Relaxed crystal structures

Rb2TiTeO6 (R3), relaxed in r2SCAN:
{"group": "R3", "cell": {"a": 5.356, "c": 19.239}, "sites": [["Rb", "3a", 0, 0, 0], ["Rb", "3a", 0, 0, 0.2756], ["Ti", "3a", 0, 0, 0.4733], ["Te", "3a", 0, 0, 0.8009], ["O", "9b", 0.0818, 0.3353, 0.4114], ["O", "9b", 0.0808, 0.7382, 0.5276]]}

Rb2TiTeO6 (Fm-3m), relaxed in r2SCAN:
{"group": "Fm-3m", "cell": {"a": 7.936}, "sites": [["Rb", "8c", 0.25, 0.25, 0.25], ["Te", "4a", 0, 0, 0], ["Ti", "4b", 0.5, 0.5, 0.5], ["O", "24e", 0.2465, 0, 0]]}
